Relaxed structures: F-43m ErAuSn(110) on P-4m2 Ga2AsP(100) [zincblende (110)]

3 cells of ErAuSn(110) on 4 of Ga2AsP(100), with [1-1-2] along [010]; the film is strained by −3.0% and −3.5% in the plane and +2.9% along its normal. The learned potential PET-MAD placed the film on the substrate, for up to three pairs of terminations. DFT then relaxed up to 6 Å on each side of the interface, with the rest of the substrate held and the rest of the film rigid, and the same atoms of each slab alone.

The interface (24 As, 30 Au, 30 Er, 48 Ga, 24 P and 30 Sn atoms), relaxed in r2SCAN+rVV10:
186
Lattice="7.8245 0 0 0 11.1223 0 0 0 60.48" pbc="T T F"
As 0 0.17 7.193
As 3.912 0.17 7.193
As 0 5.731 7.193
As 3.912 5.731 7.193
Ga 1.956 4.547 7.928
Ga 5.868 4.547 7.928
Ga 1.956 10.108 7.928
Ga 5.868 10.108 7.928
Ga 0.007 1.435 9.315
Ga 3.919 1.435 9.315
Ga 0.007 6.996 9.315
Ga 3.919 6.996 9.315
P 1.961 2.784 9.462
P 5.874 2.784 9.462
P 1.961 8.345 9.462
P 5.874 8.345 9.462
As 0.004 0.038 11.354
As 3.916 0.038 11.354
Ga 1.96 4.15 11.412
Ga 5.872 4.15 11.412
As 0.004 5.599 11.354
As 3.916 5.599 11.354
Ga 1.96 9.711 11.412
Ga 5.872 9.711 11.412
Ga 0 1.439 13.339
Ga 3.912 1.439 13.339
P 1.956 2.781 13.339
P 5.868 2.781 13.339
Ga 0 7 13.339
Ga 3.912 7 13.339
P 1.956 8.342 13.339
P 5.868 8.342 13.339
As 0 0 15.296
As 3.912 0 15.296
Ga 1.956 4.122 15.296
Ga 5.868 4.122 15.296
As 0 5.561 15.296
As 3.912 5.561 15.296
Ga 1.956 9.683 15.296
Ga 5.868 9.683 15.296
Ga 0 1.439 17.252
Ga 3.912 1.439 17.252
P 1.956 2.781 17.252
P 5.868 2.781 17.252
Ga 0 7 17.252
Ga 3.912 7 17.252
P 1.956 8.342 17.252
P 5.868 8.342 17.252
As 0 0 19.208
As 3.912 0 19.208
Ga 1.956 4.122 19.208
Ga 5.868 4.122 19.208
As 0 5.561 19.208
As 3.912 5.561 19.208
Ga 1.956 9.683 19.208
Ga 5.868 9.683 19.208
Ga 0 1.439 21.164
Ga 3.912 1.439 21.164
P 1.956 2.781 21.164
P 5.868 2.781 21.164
Ga 0 7 21.164
Ga 3.912 7 21.164
P 1.956 8.342 21.164
P 5.868 8.342 21.164
As 0 0 23.12
As 3.912 0 23.12
Ga 1.956 4.122 23.12
Ga 5.868 4.122 23.12
As 0 5.561 23.12
As 3.912 5.561 23.12
Ga 1.956 9.683 23.12
Ga 5.868 9.683 23.12
P 1.99 8.275 25.005
Ga 3.915 1.481 25.074
Ga 7.799 1.465 25.053
P 1.93 2.793 25.109
P 5.875 2.82 25.092
Ga 0.021 6.95 25.133
Ga 3.939 6.934 25.1
P 5.877 8.287 25.062
Ga 2.002 9.717 26.825
As 7.788 11.017 26.899
As 3.923 0.044 27.022
As 3.945 5.435 27.05
Ga 5.772 9.605 27.003
Ga 1.961 4.067 27.137
Ga 5.986 4.083 27.118
As 0.043 5.613 27.208
Ga 3.697 7.063 28.784
P 1.899 8.534 28.827
Ga 0.176 0.907 29.035
P 6.122 2.704 29.032
Ga 7.675 7.337 29.006
Ga 4.143 1.344 29.12
P 2.128 2.717 29.124
P 5.537 8.476 29.076
Er 5.66 6.32 31.127
Er 2.904 9.88 31.059
Sn 2.92 4.245 31.197
Er 0.267 2.511 31.289
Au 0.202 10.817 31.307
Au 5.475 3.475 31.37
Au 2.9 6.962 31.377
Sn 5.383 0.605 31.46
Sn 0.355 8.026 31.573
Sn 1.478 0.539 33.684
Er 4.154 2.44 33.72
Au 1.509 3.332 33.704
Sn 6.715 4.295 33.71
Er 1.554 6.12 33.743
Au 6.716 7.041 33.739
Sn 4.121 7.966 33.687
Er 6.731 9.869 33.712
Au 4.055 10.721 33.705
Sn 5.397 0.546 36.106
Er 0.234 2.43 36.108
Au 5.404 3.329 36.108
Sn 2.788 4.253 36.106
Er 5.451 6.137 36.108
Au 2.796 7.037 36.108
Sn 0.18 7.961 36.106
Er 2.842 9.845 36.108
Au 0.188 10.744 36.108
Sn 1.484 0.546 38.513
Er 4.146 2.43 38.514
Au 1.492 3.329 38.515
Sn 6.701 4.253 38.513
Er 1.538 6.137 38.514
Au 6.708 7.037 38.515
Sn 4.093 7.961 38.513
Er 6.755 9.845 38.514
Au 4.1 10.744 38.515
Sn 5.397 0.546 40.92
Er 0.234 2.43 40.921
Au 5.404 3.329 40.922
Sn 2.788 4.253 40.92
Er 5.451 6.137 40.921
Au 2.796 7.037 40.922
Sn 0.18 7.961 40.92
Er 2.842 9.845 40.921
Au 0.188 10.744 40.922
Sn 1.484 0.546 43.326
Er 4.146 2.43 43.328
Au 1.492 3.329 43.328
Sn 6.701 4.253 43.326
Er 1.538 6.137 43.328
Au 6.708 7.037 43.328
Sn 4.093 7.961 43.326
Er 6.755 9.845 43.328
Au 4.1 10.744 43.328
Sn 5.397 0.546 45.733
Er 0.234 2.43 45.734
Au 5.404 3.329 45.735
Sn 2.788 4.253 45.733
Er 5.451 6.137 45.734
Au 2.796 7.037 45.735
Sn 0.18 7.961 45.733
Er 2.842 9.845 45.734
Au 0.188 10.744 45.735
Sn 1.484 0.546 48.14
Er 4.146 2.43 48.141
Au 1.492 3.329 48.142
Sn 6.701 4.253 48.14
Er 1.538 6.137 48.141
Au 6.708 7.037 48.142
Sn 4.093 7.961 48.14
Er 6.755 9.845 48.141
Au 4.1 10.744 48.142
Sn 5.422 0.566 50.574
Er 0.264 2.45 50.607
Au 5.426 3.344 50.582
Sn 2.814 4.273 50.574
Er 5.48 6.157 50.607
Au 2.818 7.051 50.582
Sn 0.206 7.98 50.574
Er 2.872 9.864 50.607
Au 0.21 10.759 50.582
Er 4.144 2.435 53.007
Au 1.378 3.259 53.037
Er 1.536 6.143 53.007
Au 6.595 6.966 53.037
Er 6.752 9.85 53.007
Au 3.987 10.674 53.037
Sn 1.421 0.515 53.225
Sn 6.638 4.223 53.225
Sn 4.03 7.93 53.225

The strained slab of F-43m ErAuSn(110) alone (30 Au, 30 Er and 30 Sn atoms), relaxed in r2SCAN+rVV10:
90
Lattice="7.8245 0 0 0 11.1223 0 0 0 35.84" pbc="T T F"
Sn 5.305 0.349 6.839
Sn 2.697 4.055 6.838
Sn 0.088 7.764 6.838
Er 0.206 2.268 7.153
Au 5.319 3.131 7.175
Er 5.422 5.976 7.153
Au 2.709 6.838 7.173
Er 2.814 9.682 7.153
Au 0.102 10.546 7.174
Sn 1.524 0.425 9.497
Er 4.183 2.3 9.507
Au 1.522 3.195 9.493
Sn 6.741 4.132 9.497
Er 1.575 6.008 9.506
Au 6.738 6.902 9.493
Sn 4.132 7.84 9.497
Er 6.791 9.716 9.507
Au 4.13 10.61 9.493
Sn 5.43 0.416 11.904
Er 0.268 2.3 11.905
Au 5.438 3.199 11.906
Sn 2.822 4.123 11.904
Er 5.484 6.008 11.905
Au 2.829 6.907 11.906
Sn 0.214 7.831 11.904
Er 2.876 9.715 11.905
Au 0.221 10.614 11.906
Sn 1.518 0.416 14.31
Er 4.18 2.3 14.312
Au 1.525 3.199 14.312
Sn 6.734 4.123 14.31
Er 1.572 6.008 14.312
Au 6.742 6.907 14.312
Sn 4.126 7.831 14.31
Er 6.788 9.715 14.312
Au 4.133 10.614 14.312
Sn 5.43 0.416 16.717
Er 0.268 2.3 16.718
Au 5.438 3.199 16.719
Sn 2.822 4.123 16.717
Er 5.484 6.008 16.718
Au 2.829 6.907 16.719
Sn 0.214 7.831 16.717
Er 2.876 9.715 16.718
Au 0.221 10.614 16.719
Sn 1.518 0.416 19.124
Er 4.18 2.3 19.125
Au 1.525 3.199 19.126
Sn 6.734 4.123 19.124
Er 1.572 6.008 19.125
Au 6.742 6.907 19.126
Sn 4.126 7.831 19.124
Er 6.788 9.715 19.125
Au 4.133 10.614 19.126
Sn 5.43 0.416 21.53
Er 0.268 2.3 21.532
Au 5.438 3.199 21.532
Sn 2.822 4.123 21.53
Er 5.484 6.008 21.532
Au 2.829 6.907 21.532
Sn 0.214 7.831 21.53
Er 2.876 9.715 21.532
Au 0.221 10.614 21.532
Sn 1.518 0.416 23.937
Er 4.18 2.3 23.938
Au 1.525 3.199 23.939
Sn 6.734 4.123 23.937
Er 1.572 6.008 23.938
Au 6.742 6.907 23.939
Sn 4.126 7.831 23.937
Er 6.788 9.715 23.938
Au 4.133 10.614 23.939
Sn 5.456 0.436 26.372
Er 0.297 2.32 26.405
Au 5.46 3.214 26.379
Sn 2.848 4.143 26.372
Er 5.514 6.027 26.405
Au 2.852 6.922 26.379
Sn 0.24 7.851 26.372
Er 2.905 9.735 26.405
Au 0.243 10.629 26.379
Er 4.178 2.305 28.804
Au 1.412 3.129 28.835
Er 1.569 6.013 28.804
Au 6.628 6.837 28.835
Er 6.786 9.72 28.804
Au 4.02 10.544 28.835
Sn 1.455 0.386 29.022
Sn 6.671 4.093 29.022
Sn 4.063 7.801 29.022

The interface (24 As, 30 Au, 30 Er, 48 Ga, 24 P and 30 Sn atoms), relaxed in r2SCAN+rVV10:
186
Lattice="7.8245 0 0 0 11.1223 0 0 0 60.48" pbc="T T F"
P 1.956 2.947 7.217
P 5.869 2.947 7.217
P 1.956 8.508 7.217
P 5.869 8.508 7.217
Ga 3.911 1.808 7.758
Ga 7.823 1.808 7.758
Ga 3.911 7.369 7.758
Ga 7.823 7.369 7.758
Ga 1.961 4.116 9.285
Ga 5.874 4.116 9.285
As 0.005 5.553 9.328
As 3.917 5.553 9.328
Ga 1.961 9.678 9.285
Ga 5.874 9.678 9.285
As 0.005 11.114 9.328
As 3.917 11.114 9.328
Ga 0.002 1.444 11.299
Ga 3.914 1.444 11.299
P 1.958 2.796 11.286
P 5.87 2.796 11.286
Ga 0.002 7.005 11.299
Ga 3.914 7.005 11.299
P 1.958 8.357 11.286
P 5.87 8.357 11.286
As 0 0 13.246
As 3.912 0 13.246
Ga 1.956 4.122 13.246
Ga 5.868 4.122 13.246
As 0 5.561 13.246
As 3.912 5.561 13.246
Ga 1.956 9.683 13.246
Ga 5.868 9.683 13.246
Ga 0 1.439 15.202
Ga 3.912 1.439 15.202
P 1.956 2.781 15.202
P 5.868 2.781 15.202
Ga 0 7 15.202
Ga 3.912 7 15.202
P 1.956 8.342 15.202
P 5.868 8.342 15.202
As 0 0 17.159
As 3.912 0 17.159
Ga 1.956 4.122 17.159
Ga 5.868 4.122 17.159
As 0 5.561 17.159
As 3.912 5.561 17.159
Ga 1.956 9.683 17.159
Ga 5.868 9.683 17.159
Ga 0 1.439 19.115
Ga 3.912 1.439 19.115
P 1.956 2.781 19.115
P 5.868 2.781 19.115
Ga 0 7 19.115
Ga 3.912 7 19.115
P 1.956 8.342 19.115
P 5.868 8.342 19.115
As 0 0 21.071
As 3.912 0 21.071
Ga 1.956 4.122 21.071
Ga 5.868 4.122 21.071
As 0 5.561 21.071
As 3.912 5.561 21.071
Ga 1.956 9.683 21.071
Ga 5.868 9.683 21.071
Ga 0 1.439 23.027
Ga 3.912 1.439 23.027
P 1.956 2.781 23.027
P 5.868 2.781 23.027
Ga 0 7 23.027
Ga 3.912 7 23.027
P 1.956 8.342 23.027
P 5.868 8.342 23.027
As 0.022 5.508 24.936
Ga 5.809 9.781 24.905
As 7.792 0.044 25.042
As 3.872 0.099 25.033
Ga 1.962 4.059 25.016
Ga 5.882 4.088 25.012
As 3.912 5.501 24.973
Ga 1.947 9.748 24.954
Ga 7.82 7.12 26.713
P 5.805 8.297 26.697
P 1.977 8.368 26.845
Ga 3.837 6.924 26.917
P 1.894 2.779 27.045
Ga 7.81 1.387 27.114
Ga 3.933 1.489 27.068
P 5.878 2.826 27.057
As 7.55 5.953 28.759
Ga 5.989 9.278 28.76
Ga 1.678 4.226 28.935
Ga 5.674 4.368 28.891
Ga 2.221 9.494 28.935
As 3.599 5.75 29.039
As 4.163 11.045 28.96
As 0.189 10.94 29.089
Au 6.182 7.447 30.7
Er 1.32 6.498 31.049
Er 3.83 3.065 31.097
Sn 3.579 8.57 31.261
Sn 1.112 1.042 31.407
Au 1.157 3.719 31.389
Er 6.304 10.284 31.377
Au 3.713 0.26 31.475
Sn 6.431 4.695 31.471
Er 5.086 6.689 33.544
Au 2.386 7.47 33.638
Sn 7.612 8.397 33.627
Au 7.594 0.074 33.717
Sn 4.987 1.084 33.732
Au 4.979 3.848 33.69
Sn 2.389 4.708 33.691
Er 2.419 10.293 33.749
Er 7.628 2.873 33.761
Au 3.689 0.09 36.083
Sn 1.074 1.015 36.081
Er 3.736 2.899 36.082
Au 1.081 3.798 36.083
Sn 6.29 4.722 36.081
Er 1.128 6.606 36.082
Au 6.297 7.505 36.083
Sn 3.682 8.43 36.081
Er 6.344 10.313 36.082
Au 7.601 0.09 38.489
Sn 4.986 1.015 38.487
Er 7.648 2.899 38.489
Au 4.993 3.798 38.489
Sn 2.378 4.722 38.487
Er 5.04 6.606 38.489
Au 2.385 7.505 38.489
Sn 7.594 8.43 38.487
Er 2.432 10.313 38.489
Au 3.689 0.09 40.896
Sn 1.074 1.015 40.894
Er 3.736 2.899 40.895
Au 1.081 3.798 40.896
Sn 6.29 4.722 40.894
Er 1.128 6.606 40.895
Au 6.297 7.505 40.896
Sn 3.682 8.43 40.894
Er 6.344 10.313 40.895
Au 7.601 0.09 43.303
Sn 4.986 1.015 43.301
Er 7.648 2.899 43.302
Au 4.993 3.798 43.303
Sn 2.378 4.722 43.301
Er 5.04 6.606 43.302
Au 2.385 7.505 43.303
Sn 7.594 8.43 43.301
Er 2.432 10.313 43.302
Au 3.689 0.09 45.709
Sn 1.074 1.015 45.707
Er 3.736 2.899 45.709
Au 1.081 3.798 45.709
Sn 6.29 4.722 45.707
Er 1.128 6.606 45.709
Au 6.297 7.505 45.709
Sn 3.682 8.43 45.707
Er 6.344 10.313 45.709
Au 7.601 0.09 48.116
Sn 4.986 1.015 48.114
Er 7.648 2.899 48.115
Au 4.993 3.798 48.116
Sn 2.378 4.722 48.114
Er 5.04 6.606 48.115
Au 2.385 7.505 48.116
Sn 7.594 8.43 48.114
Er 2.432 10.313 48.115
Sn 1.099 1.034 50.549
Sn 6.316 4.742 50.549
Sn 3.708 8.449 50.549
Au 3.711 0.105 50.556
Er 3.765 2.918 50.582
Au 1.103 3.813 50.556
Er 1.157 6.626 50.582
Au 6.32 7.52 50.556
Er 6.374 10.333 50.582
Au 7.488 0.021 53.012
Er 7.646 2.904 52.981
Au 4.88 3.728 53.012
Er 5.038 6.611 52.981
Au 2.272 7.435 53.012
Er 2.429 10.319 52.981
Sn 4.923 0.984 53.199
Sn 2.315 4.692 53.199
Sn 7.531 8.399 53.199
